Crystal record: Cs2MgCoAg2S4 (C222)

This crystal was modelled from CsMgAgS2 (Cmme; itself a constructed crystal) by replacing 50% of the Mg by Zn in an ordered pattern, then replacing Zn by Co.

The geometry is from HSE06 (VASP, 500 eV cutoff) under symmetry constraints. Values from r2SCAN (VASP), the machine-learned potential SevenNet-0+D3(BJ) and PBEsol (VASP) follow a separate relaxation.

Computing times, on virtual CPUs of a shared Intel Xeon server
Method | k-points | One run
HSE06 (VASP) | 2×2×2 | not given
PBEsol (VASP) | 5×5×4 | not given
r2SCAN (VASP) | 5×5×4 | not given
SevenNet-0+D3(BJ) | n/a | under 1 s on 1 CPU
PBEsol+DMFT (w2dynamics) | 6×6×6 | 27 min on 8 CPUs
One run is the wall time to compute the 10-atom cell from scratch, at fixed geometry with those k-points, plus any analysis of its bands, orbitals and charges, which differs between methods. Semilocal runs correct the energies, forces and stresses of HSE06 (VASP) for a coarse k-mesh, and a single run's time leaves them out. DMFT's k-points and times are for primitive cells, which can have fewer atoms, and one run covers its bands and all the iterations of its loop.

The formation energy's elemental references include the S8 molecule. Optical values are for the mean permittivity over polarisations, from direct transitions, broadened by 0.1 eV or more, and lack excitons, local fields and phonons. They have a k-mesh of their own (8×8×6), which can leave them a few per cent off. For HSE06 they come from its own bands, often on a coarser mesh. The onset of absorption is not the band gap. In tests on known crystals, it was typically 23% too low in PBEsol and 8% too low in r2SCAN, but 9% too high with the hybrid HSE06. Where d or f shells are partly filled, semilocal DFT can put their empty levels several eV too low, or make an insulator a metal, and the spectrum is then far off. In tests on transparent crystals, the index at 589 nm was typically 11% too high in PBEsol and 6% too high in r2SCAN, and 3 or 4% off with the hybrid HSE06. The HSE06 k-mesh is coarse, which can put its gap about 0.1 eV off. The spins were started parallel, and another order may lie lower.

The crystal is orthorhombic (C222). Its primitive cell in fractional coordinates:
a, b, c = 7.742, 7.742, 6.319 Å; α, β, γ = 90°, 90°, 133.33°
Co 0.25 0.25 0.5
Mg 0.75 0.75 0.5
S 0.9124 0.109 0.696
S 0.109 0.9124 0.304
S 0.5876 0.391 0.696
S 0.391 0.5876 0.304
Ag 0.0007 0.0007 0
Ag 0.4993 0.4993 0
Cs 0.75 0.25 0.244
Cs 0.25 0.75 0.756

At 0 K, SevenNet-0+D3(BJ) finds no imaginary vibration in a supercell of 80 atoms.

Property | HSE06 | r2SCAN | SevenNet-0+D3(BJ) | PBEsol
Band gap (eV) | 2.92 | 1.49 | n/a | 0.34
Formation energy (eV/atom) | −0.998 | −0.975 | −0.803 | −0.749
Spin moment per atom (μB) | 0.30 | 0.30 | n/a | 0.30
Volume per atom (Å³) | 27.55 | 26.68 | 25.01 | 25.23
Onset of strong absorption (10 per μm), in eV | 3.91 | 3.29 | n/a | 2.60
Reflectance at 589 nm (%) | 13.2 | 16.1 | n/a | 21.3
Refractive index at 589 nm | 2.14 | 2.32 | n/a | 2.70

In HSE06 the valence edge is mainly Ag d and S p; the conduction edge is mainly Co d. Dynamical mean-field theory (PBEsol+DMFT in w2dynamics; U = 7.3 eV and J = 0.88 eV on Co d; a static U of 3 eV on S p) describes the paramagnet at 600 K. Such results depend on U and J, and a gap is typically 0.6 eV off. The paramagnet is an insulator, whose states are 63% Co d just below the gap and 28% just above. It has a gap of about 2.3 eV and unscreened d moments of up to 2.8 μB.